Relaxed structures from a DFT study of an O vacancy near the interface of Hf0.5Zr0.5O2/SiO2 on Si(001)

They can include metastable forms and reference structures, such as a clean host or a free molecule. Learned potentials proposed many of the starting structures, and made any amorphous part.

A periodic cell (H4Hf17O129Si122Zr16, charge +1, net moment 1 μB), relaxed in HSE06:
288
Lattice="10.8885 0 0 0 10.8885 0 1.0861 -0.355 38.0228" pbc="T T T"
O 2.848 2.702 0.127
O 8.321 8.084 0.194
Si 4.024 3.826 0.29
Si 9.457 9.243 0.274
Si 1.59 1.707 0.418
Si 2.006 7.04 0.387
Si 4.102 9.371 0.426
Si 7.206 6.947 0.51
Si 7.505 1.776 0.561
Si 9.173 3.554 0.61
Si 2.826 0.036 1.621
Si 0.243 8.134 1.552
Si 8.478 0.001 1.711
Si 5.671 2.76 1.65
Si 3.027 5.444 1.719
Si 5.633 8.177 1.745
Si 0.101 2.747 1.849
Si 8.313 5.364 1.807
Si 4.271 1.365 2.979
Si 9.787 6.779 3.003
Si 1.529 9.519 3.006
Si 7.033 9.557 3.048
Si 1.558 4.143 3.069
Si 4.344 6.785 3.129
Si 9.782 1.278 3.188
Si 6.924 4.084 3.158
Si 5.633 0.017 4.383
Si 2.931 2.731 4.375
Si 8.352 2.694 4.436
Si 0.22 5.479 4.442
Si 2.917 8.178 4.385
Si 8.408 8.157 4.369
Si 5.649 5.454 4.535
Si 0.258 10.829 4.495
Si 1.61 1.367 5.787
Si 6.985 1.355 5.781
Si 4.253 4.074 5.803
Si 9.736 4.083 5.773
Si 1.573 6.838 5.783
Si 7.062 6.829 5.804
Si 4.289 9.535 5.762
Si 9.737 9.491 5.796
Si 8.368 -0.006 7.114
Si 0.221 2.727 7.131
Si 5.644 2.726 7.137
Si 2.917 5.469 7.135
Si 5.67 8.188 7.136
Si 2.959 0.016 7.157
Si 8.401 5.446 7.161
Si 0.212 8.156 7.162
Si 4.321 1.38 8.524
Si 9.724 1.361 8.474
Si 1.568 4.115 8.493
Si 7.007 4.082 8.495
Si 4.302 6.81 8.49
Si 9.752 6.807 8.537
Si 1.578 9.529 8.496
Si 7.034 9.546 8.505
Si 11.067 -0.016 9.825
Si 8.36 2.712 9.85
Si 2.965 2.789 9.838
Si 5.704 0.03 9.87
Si 5.659 5.45 9.857
Si 11.11 5.448 9.887
Si 2.962 8.186 9.854
Si 8.378 8.181 9.878
Si 1.571 1.384 11.073
Si 9.695 4.09 11.197
Si 1.598 6.831 11.218
Si 6.996 6.821 11.22
Si 4.362 9.544 11.199
Si 7.04 1.368 11.287
Si 4.329 4.115 11.272
Si 9.719 9.546 11.265
Si 2.977 0.095 12.405
Si 11.076 2.665 12.435
Si 2.984 5.532 12.605
Si 8.35 5.472 12.573
Si 5.694 8.193 12.629
Si 11.126 8.188 12.578
Si 8.348 -0.025 12.694
Si 5.693 2.744 12.656
Si 1.548 4.056 13.706
Si 1.681 9.621 13.758
Si 4.295 1.327 13.925
Si 9.799 1.339 13.935
Si 9.745 6.83 13.923
Si 7.026 4.138 14.033
Si 4.27 6.94 14.053
Si 7.021 9.493 14.145
Si 2.647 2.539 15.064
Si 10.949 5.197 15.056
Si 0.581 0.212 15.172
Si 8.744 2.988 15.193
Si 3.303 8.801 15.227
Si 5.119 10.418 15.227
Si 5.876 5.797 15.315
Si 8.264 7.869 15.457
O 1.587 1.421 15.604
O 9.858 4.105 15.676
O 7.088 6.789 15.775
H 0.844 5.823 16.145
O 3.079 3.343 16.414
O 8.207 2.229 16.544
H 5.398 -0.041 16.628
O 11.244 10.303 16.594
O 5.14 5.457 16.734
O 2.538 8.714 16.714
O 8.943 8.136 16.947
Si 1.331 9.42 17.555
O 6.509 3.614 17.91
Si 7.891 2.784 18.022
Si 2.618 3.423 17.956
O 10.077 5.981 18.011
O 1.1 4.032 18.088
Si 5.336 4.698 18.129
Si 9.827 7.571 18.188
O 11.263 8.308 18.241
O 9.248 3.55 18.52
O 2.688 1.956 18.609
O 3.853 4.25 18.638
Si 10.537 4.555 18.635
O 2 10.31 18.741
O 7.486 1.607 19.031
O 5.955 5.614 19.323
Si 2.087 0.817 19.558
O 9.056 7.817 19.635
O 0.578 1.316 19.927
O 6.661 10.185 20.018
O 10.756 4.792 20.22
Si 7.537 0.649 20.308
O 9.124 0.329 20.511
Si 6.377 5.272 20.84
O 2.939 0.679 20.928
Si 10.404 1.094 21.089
O 7.833 4.671 21.183
Si 9.23 8.067 21.224
Hf 6.013 8.891 21.318
O 5.295 4.24 21.502
O 6.335 6.751 21.536
O 10.386 9.032 21.632
O 7.072 1.296 21.706
O 3.275 5.852 21.717
Zr 9.77 4.554 21.828
O 10.05 2.481 21.938
O 4.184 8.325 22.014
O 7.869 8.625 22.031
O 9.369 6.668 22.094
O 1.591 7.799 22.194
O 2.866 3.248 22.259
Si 3.909 4.466 22.26
O 11.059 0.357 22.382
Si 3.041 7.266 22.439
O 5.442 10.33 22.633
Hf 3.164 1.142 22.833
O 11.309 4.87 23.22
Zr 0.71 9.309 23.162
Zr 7.601 6.685 23.316
O 2.614 10.066 23.38
Hf 6.558 0.937 23.59
O 4.892 2.005 23.66
O 1.597 1.899 23.789
O 3.858 4.72 23.911
O 6.491 5.104 23.895
Hf 10.445 1.633 23.966
O 8.874 4.922 23.983
O 8.403 2.047 24.066
O 3.345 7.27 24.117
Hf 1.887 3.888 24.242
O 5.912 7.661 24.161
Zr 4.461 9.263 24.173
O 11.466 7.855 24.706
O 10.635 -0.176 24.785
Zr 10.424 6.044 24.818
O 8.739 7.478 24.812
O 6.25 10.208 24.945
Zr 7.532 3.675 25.05
Hf 5.057 6.003 25.063
O 3.736 0.427 25.237
O 11.01 3.142 25.316
O 6.57 1.734 25.638
O 1.372 5.523 25.565
Zr 4.582 2.242 26.024
O 2.732 3.069 25.967
O 5.623 4.115 25.95
Hf 2.136 7.373 26.04
O 3.681 8.805 26.086
O 6.751 6.292 26.531
O 3.766 6.094 26.601
O 8.652 9.771 26.575
O 9.707 6.042 26.726
Zr 6.817 -0.238 26.818
Hf 8.296 7.655 26.776
Hf 10.535 10.54 26.817
O 1.477 0.821 26.944
O 1.186 9.13 26.948
O 7.997 3.774 26.978
Zr 3.018 10.472 26.995
O 9.954 1.551 27.111
Hf 0.945 2.763 27.2
O 4.81 0.679 27.475
O 6.532 8.806 27.651
Zr 6.399 4.757 27.897
O 1.85 6.935 28.105
O 4.985 3.245 28.16
O 7.357 1.09 28.275
O 10.417 3.953 28.271
O 9.738 7.846 28.297
O 2.283 3.799 28.401
Hf 8.879 2.538 28.471
Zr 3.239 5.568 28.573
Hf 9.956 5.839 28.881
O 5.23 6.264 28.925
O 10.56 10.347 28.917
O 2.729 9.678 28.97
Zr 11.614 8.534 29.061
Zr 5.652 1.692 29.326
O 0.91 1.879 29.431
O 7.251 3.474 29.473
Hf 5.745 8.255 29.454
O 5.431 10.417 29.8
O 3.722 1.446 29.942
O 11.123 6.877 30.185
Hf 2.367 2.936 30.283
O 9.255 1.918 30.352
O 7.345 8.026 30.435
O 2.985 5.051 30.459
Hf 3.584 10.317 30.608
Zr 10.864 0.497 30.659
O 9.509 4.702 30.796
O 4.383 8.407 30.939
O 11.715 9.343 30.957
O 5.795 2.517 31.317
Zr 7.881 3.238 31.503
O 1.95 0.819 31.672
O 1.027 3.703 31.667
Si 10.552 4.5 32.015
Si 7.71 8.34 31.989
O 3.444 3.314 32.179
O 7.07 4.934 32.178
O 9.176 7.798 32.234
O 2.386 7.181 32.341
Hf 11.165 7.841 32.253
O 7.491 9.906 32.292
O 9.861 0.124 32.354
Si 4.798 2.566 32.611
Zr 2.493 5.151 32.566
O 7.748 1.658 32.654
O 11.21 5.791 32.707
O 3.196 9.803 32.745
O 6.508 7.581 32.858
Si 8.373 0.211 32.977
O 4.259 1.065 32.952
O 4.733 5.936 33.05
Hf 4.054 7.92 33.046
Si 2.741 0.442 33.069
O 9.748 3.571 33.109
Si 6.375 5.931 33.21
O 5.414 3.284 33.93
O 11.155 8.706 34.016
O 1.922 0.742 34.386
O 2.437 5.212 34.505
O 8.184 0.025 34.587
O 7.177 5.821 34.614
Si 9.973 3.399 34.784
O 3.408 7.618 34.888
O 11.499 2.846 35.117
O 8.781 2.448 35.258
O 9.612 4.864 35.341
O 9.257 7.425 35.322
O 3.469 2.509 35.391
Si 1.944 1.918 35.523
Si 5.094 2.77 35.469
Si 2.442 6.463 35.539
Si 10.736 8.123 35.46
Si 7.79 1.208 35.626
O 6.183 1.548 35.593
Si 8.483 6.026 35.577
O 11.82 6.975 35.791
O 5.424 3.78 36.697
O 10.795 9.203 36.69
O 1.861 1.243 36.984
O 2.868 5.903 36.992
O 8.167 0.782 37.12
O 7.88 5.963 37.073
H 5.832 9.588 37.235
H 10.722 3.612 37.29
O 4.104 7.886 37.966

A periodic cell (H4Hf17O129Si122Zr16), relaxed in HSE06:
288
Lattice="10.8885 0 0 0 10.8885 0 1.0861 -0.355 38.0228" pbc="T T T"
O 2.857 2.711 0.164
O 8.325 8.103 0.225
Si 4.034 3.835 0.297
Si 9.468 9.256 0.272
Si 1.597 1.713 0.424
Si 2.015 7.048 0.38
Si 4.113 9.385 0.439
Si 7.21 6.96 0.51
Si 7.512 1.787 0.581
Si 9.18 3.563 0.626
Si 0.25 8.138 1.55
Si 2.832 0.044 1.632
Si 8.488 0.007 1.72
Si 5.676 2.77 1.666
Si 3.032 5.453 1.721
Si 8.314 5.375 1.814
Si 5.64 8.184 1.755
Si 0.106 2.75 1.859
Si 4.276 1.371 2.99
Si 9.793 6.787 3.005
Si 1.533 9.521 3.009
Si 1.565 4.149 3.073
Si 4.346 6.791 3.134
Si 7.04 9.564 3.055
Si 9.787 1.283 3.199
Si 6.929 4.094 3.168
Si 5.636 0.019 4.39
Si 2.933 2.734 4.382
Si 8.354 2.697 4.443
Si 0.221 5.481 4.445
Si 2.918 8.18 4.391
Si 8.411 8.159 4.375
Si 5.648 5.459 4.543
Si 0.261 10.828 4.5
Si 1.611 1.367 5.792
Si 6.986 1.356 5.787
Si 4.254 4.075 5.81
Si 9.738 4.084 5.777
Si 1.573 6.838 5.787
Si 7.063 6.83 5.809
Si 4.29 9.535 5.767
Si 9.739 9.491 5.802
Si 8.367 -0.009 7.118
Si 0.218 2.723 7.135
Si 5.641 2.724 7.142
Si 2.914 5.467 7.14
Si 5.668 8.186 7.141
Si 2.957 0.013 7.162
Si 8.399 5.443 7.166
Si 0.211 8.153 7.167
Si 4.318 1.375 8.528
Si 9.721 1.357 8.479
Si 1.565 4.111 8.495
Si 7.004 4.078 8.5
Si 4.299 6.806 8.495
Si 9.749 6.802 8.541
Si 1.576 9.524 8.501
Si 7.032 9.542 8.508
Si 11.062 -0.024 9.829
Si 2.959 2.781 9.84
Si 5.699 0.021 9.872
Si 8.353 2.704 9.854
Si 5.653 5.442 9.861
Si 11.104 5.439 9.889
Si 2.957 8.178 9.859
Si 8.373 8.173 9.88
Si 1.565 1.377 11.075
Si 9.689 4.081 11.2
Si 1.592 6.819 11.22
Si 6.992 6.812 11.223
Si 4.359 9.533 11.203
Si 7.032 1.357 11.29
Si 4.322 4.104 11.274
Si 9.712 9.535 11.267
Si 2.972 0.085 12.404
Si 11.065 2.652 12.436
Si 2.973 5.517 12.607
Si 8.342 5.46 12.576
Si 5.686 8.178 12.634
Si 11.116 8.172 12.578
Si 8.336 -0.041 12.696
Si 5.682 2.729 12.659
Si 1.536 4.042 13.708
Si 1.674 9.606 13.748
Si 4.284 1.313 13.931
Si 9.788 1.323 13.932
Si 9.735 6.816 13.929
Si 7.017 4.122 14.031
Si 4.263 6.919 14.056
Si 7.011 9.477 14.152
Si 2.63 2.521 15.068
Si 10.938 5.18 15.064
Si 0.567 0.186 15.164
Si 8.728 2.968 15.192
Si 3.289 8.779 15.22
Si 5.104 10.399 15.229
Si 5.862 5.769 15.323
Si 8.251 7.848 15.465
O 1.571 1.396 15.595
O 9.844 4.085 15.664
O 7.071 6.769 15.766
H 0.832 5.803 16.153
O 3.048 3.329 16.413
O 8.181 2.203 16.529
H 5.381 -0.063 16.63
O 11.221 10.262 16.571
O 5.134 5.414 16.737
O 2.512 8.675 16.693
O 8.925 8.107 16.95
Si 1.307 9.381 17.542
O 6.48 3.558 17.913
Si 7.87 2.736 18.023
Si 2.588 3.396 17.961
O 10.049 5.944 18.006
O 1.073 4.007 18.086
Si 5.32 4.655 18.141
Si 9.804 7.534 18.199
O 11.244 8.267 18.222
O 9.227 3.509 18.5
O 2.655 1.92 18.587
O 3.83 4.216 18.635
Si 10.507 4.522 18.651
O 1.982 10.278 18.707
O 7.479 1.532 19
O 5.94 5.572 19.323
Si 2.063 0.776 19.544
O 9.035 7.788 19.632
O 11.444 1.263 19.916
O 6.647 10.119 20.006
O 10.723 4.755 20.227
Si 7.526 0.58 20.29
O 9.115 0.273 20.495
Si 6.374 5.22 20.844
O 2.929 0.622 20.893
Si 10.387 1.043 21.092
O 7.822 4.584 21.136
Si 9.208 8.024 21.232
Hf 5.996 8.832 21.33
O 5.283 4.191 21.492
O 6.352 6.698 21.532
O 10.382 8.972 21.624
O 7.063 1.246 21.676
O 3.265 5.793 21.732
Zr 9.734 4.501 21.849
O 10.041 2.434 21.923
O 4.158 8.266 21.966
O 7.86 8.598 22.039
O 9.328 6.615 22.076
O 2.854 3.185 22.224
O 1.565 7.719 22.213
Si 3.896 4.4 22.257
O 11.042 0.304 22.379
Si 3.029 7.215 22.445
O 5.434 10.28 22.626
Hf 3.132 1.071 22.809
O 11.291 4.833 23.202
Zr 0.695 9.248 23.174
O 2.59 9.998 23.325
Zr 7.591 6.656 23.355
Hf 6.582 0.881 23.57
O 4.883 1.948 23.612
O 1.591 1.855 23.773
O 3.85 4.626 23.913
O 6.478 5.049 23.891
Hf 10.439 1.578 23.981
O 8.412 1.999 24.044
O 8.863 4.899 23.976
O 3.351 7.227 24.115
O 5.892 7.629 24.129
Hf 1.848 3.859 24.233
Zr 4.446 9.227 24.183
O 11.472 7.84 24.733
O 10.636 -0.223 24.793
Zr 10.421 6.037 24.816
O 8.741 7.47 24.807
O 6.238 10.188 24.947
O 3.712 0.349 25.135
Zr 7.515 3.635 25.08
Hf 5.048 5.946 25.06
O 10.999 3.1 25.309
O 1.378 5.498 25.542
O 6.572 1.711 25.571
Zr 4.534 2.221 25.773
O 2.707 3.039 25.956
O 5.595 4.045 25.985
Hf 2.154 7.339 26.091
O 3.691 8.799 26.093
O 6.727 6.302 26.434
O 3.771 6.065 26.586
O 8.629 9.813 26.58
O 9.724 6.01 26.691
Zr 6.826 -0.208 26.818
Hf 8.281 7.646 26.801
Hf 10.54 10.495 26.843
O 1.466 0.808 26.919
O 1.235 9.131 26.949
O 7.992 3.757 26.974
Zr 3.019 10.492 26.99
O 9.948 1.512 27.13
Hf 0.93 2.752 27.22
O 4.709 0.914 27.403
O 6.534 8.832 27.618
Zr 6.527 4.945 27.967
O 1.949 6.932 28.142
O 7.276 1.174 28.241
O 9.858 7.887 28.166
O 10.387 3.946 28.266
O 2.253 3.791 28.399
Hf 8.881 2.536 28.477
O 4.919 3.679 28.529
Zr 3.376 5.489 28.58
Hf 9.879 5.863 28.806
O 5.265 6.401 28.926
O 10.591 10.333 28.928
O 2.745 9.738 28.963
Zr 11.665 8.503 29.062
Zr 5.607 1.915 29.269
O 0.915 1.876 29.429
O 7.298 3.48 29.5
Hf 5.809 8.338 29.459
O 5.418 10.461 29.692
O 3.743 1.507 29.97
O 11.023 6.934 30.198
Hf 2.358 2.963 30.279
O 9.257 1.877 30.353
O 2.932 5.093 30.461
O 7.408 8.175 30.465
Hf 3.63 10.362 30.585
Zr 10.879 0.487 30.656
O 9.523 4.663 30.83
O 4.438 8.472 30.961
O 11.751 9.352 30.964
O 5.837 2.518 31.337
Zr 7.912 3.25 31.503
O 1.961 0.848 31.675
O 1.049 3.696 31.711
Si 10.573 4.501 32.035
Si 7.719 8.403 32.033
O 3.485 3.364 32.163
O 7.082 4.944 32.194
Hf 11.155 7.853 32.225
O 2.401 7.207 32.331
O 9.17 7.843 32.318
O 9.881 0.115 32.369
O 7.475 9.955 32.385
Si 4.82 2.595 32.607
Zr 2.507 5.179 32.556
O 7.802 1.704 32.719
O 11.229 5.807 32.704
O 3.22 9.836 32.757
O 6.509 7.605 32.858
Si 8.409 0.247 33.012
O 4.263 1.109 32.975
Hf 4.065 7.952 33.025
Si 2.752 0.469 33.065
O 4.744 5.959 33.054
O 9.787 3.588 33.159
Si 6.387 5.956 33.206
O 5.425 3.307 33.943
O 11.194 8.706 34.02
O 1.935 0.772 34.39
O 2.444 5.233 34.509
O 8.254 0.062 34.633
O 7.196 5.854 34.616
Si 9.999 3.43 34.817
O 3.425 7.645 34.89
O 11.521 2.871 35.169
O 8.809 2.494 35.335
O 3.49 2.522 35.428
O 9.638 4.898 35.377
O 9.277 7.453 35.352
Si 1.964 1.934 35.531
Si 5.114 2.785 35.47
Si 2.463 6.487 35.53
Si 10.765 8.14 35.457
Si 7.82 1.241 35.648
O 6.211 1.572 35.61
Si 8.499 6.054 35.577
O 11.846 7.001 35.834
O 5.438 3.787 36.716
O 10.807 9.221 36.7
O 1.88 1.244 36.995
O 2.899 5.917 36.988
O 7.883 5.989 37.077
O 8.164 0.796 37.152
H 10.74 3.627 37.314
H 5.847 9.604 37.253
O 4.113 7.903 37.989

A periodic cell (H4Hf17O129Si122Zr16, charge -1, net moment 1 μB), relaxed in HSE06:
288
Lattice="10.8885 0 0 0 10.8885 0 1.0861 -0.355 38.0228" pbc="T T T"
O 2.856 2.708 0.145
O 8.327 8.095 0.208
Si 4.031 3.832 0.313
Si 9.466 9.252 0.29
Si 1.6 1.71 0.439
Si 2.016 7.048 0.402
Si 7.212 6.959 0.528
Si 4.113 9.379 0.461
Si 7.51 1.785 0.606
Si 9.176 3.557 0.648
Si 2.831 0.042 1.648
Si 0.248 8.137 1.568
Si 8.486 0.001 1.738
Si 5.672 2.768 1.682
Si 3.03 5.449 1.738
Si 8.311 5.373 1.829
Si 5.642 8.179 1.773
Si 0.109 2.744 1.873
Si 4.272 1.369 3.008
Si 9.791 6.784 3.023
Si 1.531 9.521 3.026
Si 1.563 4.145 3.091
Si 7.04 9.559 3.077
Si 9.788 1.277 3.216
Si 6.923 4.094 3.186
Si 4.346 6.787 3.153
Si 5.634 0.017 4.402
Si 2.931 2.732 4.397
Si 8.352 2.694 4.446
Si 2.916 8.178 4.399
Si 8.412 8.154 4.39
Si 0.219 5.478 4.458
Si 0.261 10.824 4.515
Si 5.646 5.457 4.558
Si 1.611 1.364 5.806
Si 6.987 1.355 5.796
Si 4.253 4.07 5.824
Si 9.733 4.079 5.785
Si 1.574 6.837 5.796
Si 7.063 6.828 5.823
Si 4.287 9.532 5.777
Si 9.74 9.486 5.816
Si 8.367 -0.01 7.116
Si 0.216 2.721 7.134
Si 5.642 2.719 7.143
Si 2.913 5.466 7.14
Si 5.665 8.184 7.141
Si 2.957 0.009 7.165
Si 8.398 5.439 7.167
Si 0.213 8.148 7.17
Si 4.319 1.372 8.529
Si 9.718 1.357 8.477
Si 1.562 4.11 8.493
Si 7.003 4.074 8.5
Si 4.296 6.805 8.494
Si 9.748 6.799 8.541
Si 1.577 9.521 8.503
Si 7.032 9.541 8.505
Si 11.06 -0.025 9.815
Si 8.353 2.703 9.843
Si 2.957 2.781 9.824
Si 5.651 5.44 9.848
Si 2.959 8.177 9.85
Si 5.699 0.017 9.862
Si 11.103 5.436 9.879
Si 8.372 8.173 9.865
Si 1.565 1.376 11.059
Si 9.688 4.079 11.188
Si 1.592 6.818 11.209
Si 6.992 6.811 11.206
Si 4.362 9.528 11.194
Si 7.033 1.355 11.277
Si 4.32 4.102 11.259
Si 9.71 9.535 11.252
Si 2.972 0.085 12.378
Si 11.065 2.649 12.412
Si 8.343 5.461 12.549
Si 5.681 2.729 12.635
Si 2.974 5.515 12.589
Si 5.688 8.173 12.614
Si 11.114 8.174 12.557
Si 8.338 -0.043 12.677
Si 1.534 4.04 13.688
Si 1.674 9.608 13.727
Si 4.28 1.315 13.906
Si 9.789 1.324 13.914
Si 9.732 6.816 13.907
Si 7.018 4.124 14.005
Si 4.263 6.918 14.038
Si 7.011 9.474 14.13
Si 2.627 2.519 15.043
Si 10.932 5.179 15.036
Si 0.569 0.191 15.139
Si 8.729 2.974 15.165
Si 3.291 8.781 15.193
Si 5.102 10.399 15.199
Si 5.867 5.768 15.298
Si 8.248 7.847 15.442
O 1.573 1.397 15.591
O 9.842 4.088 15.661
O 7.071 6.768 15.765
H 0.822 5.802 16.131
O 3.051 3.324 16.398
O 8.174 2.218 16.513
H 5.377 -0.064 16.603
O 11.221 10.268 16.556
O 5.152 5.396 16.723
O 2.516 8.678 16.678
O 8.921 8.106 16.94
Si 1.308 9.384 17.515
Si 2.591 3.397 17.939
Si 7.878 2.733 18.009
O 6.481 3.544 17.953
O 10.048 5.948 18.014
O 1.077 4.011 18.082
Si 5.322 4.652 18.129
Si 9.805 7.542 18.18
O 11.245 8.274 18.211
O 9.231 3.507 18.499
O 2.651 1.926 18.583
O 3.83 4.216 18.625
Si 10.51 4.522 18.636
O 1.978 10.277 18.697
O 7.514 1.515 18.986
O 5.93 5.576 19.32
Si 2.058 0.775 19.524
O 9.045 7.798 19.628
O 11.438 1.26 19.911
O 6.65 10.12 20.008
O 10.724 4.747 20.22
Si 7.53 0.582 20.286
O 9.113 0.263 20.527
Si 6.37 5.218 20.834
O 2.921 0.626 20.882
Si 10.393 1.041 21.094
O 7.819 4.587 21.139
Si 9.211 8.023 21.226
Hf 5.999 8.826 21.32
O 5.282 4.189 21.493
O 6.347 6.693 21.533
O 10.376 8.972 21.645
O 7.051 1.258 21.665
O 3.265 5.796 21.735
Zr 9.736 4.501 21.836
O 10.045 2.432 21.928
O 4.16 8.268 21.973
O 7.858 8.59 22.035
O 9.33 6.613 22.073
O 2.85 3.19 22.222
O 1.568 7.723 22.218
Si 3.895 4.402 22.255
O 11.062 0.308 22.38
Si 3.031 7.217 22.449
O 5.448 10.27 22.624
Hf 3.122 1.075 22.791
O 11.289 4.832 23.203
Zr 0.698 9.252 23.179
Zr 7.591 6.65 23.349
O 2.598 10.004 23.325
Hf 6.581 0.882 23.559
O 4.875 1.937 23.605
O 1.594 1.859 23.778
O 3.851 4.625 23.912
O 6.476 5.045 23.894
Hf 10.442 1.582 23.981
O 8.412 1.996 24.043
O 8.861 4.899 23.979
O 3.352 7.227 24.118
O 5.894 7.625 24.133
Hf 1.848 3.862 24.235
Zr 4.451 9.228 24.183
O 11.472 7.843 24.738
O 10.639 -0.219 24.796
Zr 10.42 6.039 24.814
O 8.738 7.469 24.805
O 6.239 10.19 24.946
O 3.713 0.346 25.149
Zr 7.515 3.635 25.081
Hf 5.049 5.945 25.063
O 10.999 3.099 25.312
O 1.377 5.5 25.542
O 6.569 1.714 25.564
Zr 4.531 2.216 25.77
O 2.707 3.042 25.959
O 5.595 4.044 25.988
Hf 2.155 7.34 26.095
O 3.692 8.798 26.096
O 6.726 6.304 26.438
O 3.77 6.064 26.588
O 8.631 9.816 26.58
O 9.725 6.013 26.691
Zr 6.828 -0.203 26.817
Hf 8.282 7.647 26.8
Hf 10.542 10.496 26.848
O 1.469 0.808 26.925
O 7.992 3.759 26.975
O 1.238 9.133 26.954
Zr 3.022 10.491 26.997
O 9.95 1.514 27.135
Hf 0.932 2.752 27.226
O 4.714 0.919 27.407
O 6.533 8.84 27.621
Zr 6.529 4.947 27.971
O 1.952 6.934 28.145
O 7.278 1.18 28.239
O 9.858 7.89 28.166
O 10.389 3.95 28.267
O 2.254 3.793 28.402
Hf 8.883 2.539 28.483
O 4.921 3.687 28.538
Zr 3.38 5.491 28.587
Hf 9.88 5.866 28.81
O 5.268 6.407 28.928
O 10.593 10.336 28.932
O 2.748 9.741 28.973
Zr 11.666 8.504 29.07
Zr 5.609 1.919 29.275
O 0.915 1.88 29.431
O 7.301 3.483 29.503
Hf 5.809 8.345 29.463
O 5.423 10.47 29.7
O 3.743 1.512 29.969
O 11.024 6.934 30.197
Hf 2.358 2.968 30.285
O 9.259 1.878 30.355
O 2.932 5.095 30.464
O 7.407 8.179 30.469
Hf 3.635 10.369 30.595
Zr 10.881 0.49 30.663
O 9.526 4.665 30.832
O 4.441 8.479 30.965
O 11.745 9.353 30.97
O 5.836 2.524 31.34
Zr 7.914 3.254 31.513
O 1.961 0.85 31.676
O 1.049 3.696 31.716
Si 10.573 4.502 32.041
Si 7.721 8.403 32.038
O 3.486 3.366 32.165
O 7.08 4.947 32.196
Hf 11.157 7.857 32.241
O 2.402 7.209 32.334
O 9.172 7.84 32.314
O 9.882 0.12 32.373
O 7.48 9.955 32.391
Si 4.821 2.598 32.614
Zr 2.508 5.18 32.569
O 7.801 1.703 32.713
O 11.231 5.809 32.706
O 3.216 9.837 32.758
O 6.51 7.606 32.862
Si 8.41 0.249 33.022
O 4.263 1.106 32.962
Hf 4.064 7.953 33.037
Si 2.75 0.471 33.069
O 4.745 5.962 33.057
O 9.783 3.592 33.162
Si 6.388 5.957 33.215
O 5.425 3.306 33.948
O 11.184 8.713 34.026
O 1.933 0.775 34.391
O 2.45 5.238 34.515
O 8.252 0.067 34.639
O 7.196 5.855 34.621
Si 9.997 3.432 34.827
O 3.423 7.647 34.892
O 11.521 2.871 35.165
O 8.802 2.495 35.328
O 9.273 7.455 35.347
O 3.488 2.522 35.416
O 9.636 4.902 35.376
Si 1.963 1.933 35.543
Si 5.112 2.786 35.483
Si 2.462 6.49 35.546
Si 10.758 8.144 35.47
O 6.208 1.569 35.607
Si 8.496 6.057 35.593
Si 7.819 1.242 35.665
O 11.84 6.998 35.819
O 5.438 3.788 36.722
O 10.81 9.219 36.709
O 1.882 1.242 36.999
O 2.893 5.923 36.998
O 7.881 5.989 37.085
O 8.166 0.803 37.162
H 10.72 3.611 37.326
H 5.846 9.599 37.273
O 4.116 7.897 37.992
